Relaxed structures from a DFT study of NH3 adsorbed on aminated monoclinic HfO2(001), with 3.8 bridging NH2 and 3.8 bridging OH per nm²

They can include metastable forms and reference structures, such as a clean host or a free molecule. Learned potentials proposed many of the starting structures, and made any amorphous part.

A slab (H27Hf32N9O64), relaxed in r2SCAN+rVV10 with the first 40 atoms held:
132
Lattice="10.179 0 0 0 10.3684 0 0 0 29" pbc="T T F"
H 4.284 1.05 5.001
H 9.373 1.047 5
H 4.287 6.232 5
H 9.374 6.232 5.001
H 3.098 2.048 5.49
H 8.188 2.046 5.488
H 3.101 7.231 5.486
H 8.187 7.23 5.488
N 3.767 1.36 5.815
N 8.857 1.359 5.814
N 3.769 6.543 5.813
N 8.856 6.543 5.814
O 4.429 3.962 6.258
O 9.518 3.962 6.258
O 4.428 9.146 6.258
O 9.518 9.146 6.258
H 0.518 0.019 6.366
H 5.608 0.019 6.365
H 0.519 5.203 6.365
H 5.607 5.203 6.369
O 1.145 0.739 6.639
O 6.234 0.739 6.64
O 1.146 5.925 6.638
O 6.234 5.923 6.642
Hf 2.993 4.974 7.156
Hf 8.082 4.974 7.157
Hf 2.992 10.159 7.157
Hf 8.082 10.158 7.157
Hf 5.071 2.413 7.383
Hf 10.161 2.412 7.382
Hf 5.071 7.597 7.383
Hf 10.16 7.596 7.383
O 1.775 3.385 7.637
O 6.864 3.384 7.637
O 1.775 8.568 7.637
O 6.864 8.569 7.637
O 3.574 1.24 8.471
O 8.664 1.239 8.471
O 3.574 6.424 8.47
O 8.663 6.423 8.471
O 4.036 3.898 8.778
O 9.132 3.897 8.773
O 4.037 9.081 8.773
O 9.129 9.08 8.771
O 0.782 1.691 9.326
O 5.871 1.693 9.329
O 0.783 6.873 9.33
O 5.868 6.878 9.33
Hf 2.46 2.78 9.661
Hf 7.554 2.777 9.654
Hf 2.466 7.96 9.657
Hf 7.554 7.958 9.654
Hf 4.694 0.225 10.108
Hf 9.786 0.222 10.105
Hf 4.696 5.408 10.111
Hf 9.796 5.402 10.115
O 1.326 4.301 10.382
O 6.414 4.308 10.357
O 1.319 9.482 10.365
O 6.409 9.486 10.36
O 3.124 1.337 11.047
O 8.218 1.332 11.042
O 8.222 6.515 11.048
O 3.124 6.517 11.057
O 3.627 3.847 11.344
O 8.718 3.837 11.325
O 3.622 9.021 11.327
O 8.71 9.021 11.322
O 0.341 0.868 12.007
O 5.419 0.863 12.012
O 0.343 6.048 12.027
O 5.429 6.048 12.014
Hf 7.142 4.941 12.26
Hf 2.073 4.955 12.299
Hf 2.057 10.132 12.262
Hf 7.14 10.134 12.255
Hf 4.283 2.409 12.725
Hf 9.387 2.401 12.711
Hf 4.28 7.577 12.725
Hf 9.366 7.58 12.711
O 6.008 3.427 12.993
O 0.909 3.459 13.03
O 0.876 8.655 13.029
O 5.976 8.653 13.027
O 2.705 1.278 13.609
O 7.812 1.269 13.599
O 2.708 6.471 13.643
O 7.781 6.456 13.611
O 8.285 3.938 13.891
O 3.206 3.954 13.948
O 3.176 9.125 13.889
O 8.27 9.122 13.887
O 4.978 1.787 14.735
O 10.057 1.809 14.744
O 4.956 7.015 14.74
O 10.009 7.015 14.748
Hf 6.785 2.721 14.951
Hf 1.681 2.765 14.979
Hf 1.649 7.939 14.972
Hf 6.767 7.941 14.961
Hf 3.748 0.21 15.209
Hf 8.852 0.201 15.213
Hf 8.824 5.393 15.222
Hf 3.75 5.443 15.345
O 5.629 4.387 15.594
O 0.498 4.447 15.668
O 0.528 9.638 15.71
O 5.608 9.617 15.705
H 6.242 5.104 15.896
H 1.118 5.186 15.946
H 6.236 10.336 15.984
H 1.157 10.36 15.986
O 2.323 1.216 16.135
O 7.414 1.197 16.133
O 2.18 6.394 16.142
O 7.363 6.393 16.145
N 8.07 3.801 16.546
N 2.991 8.986 16.532
N 8.079 8.984 16.541
N 2.932 3.795 16.594
H 3.709 8.325 16.797
H 3.565 3.069 16.909
H 8.747 3.113 16.855
H 8.746 8.291 16.859
H 2.368 4.063 17.392
H 7.539 4.073 17.364
H 2.493 9.251 17.372
H 7.57 9.3 17.358
N 4.658 6.057 17.503
H 5.603 6.44 17.465
H 4.705 5.184 18.017
H 4.048 6.68 18.021
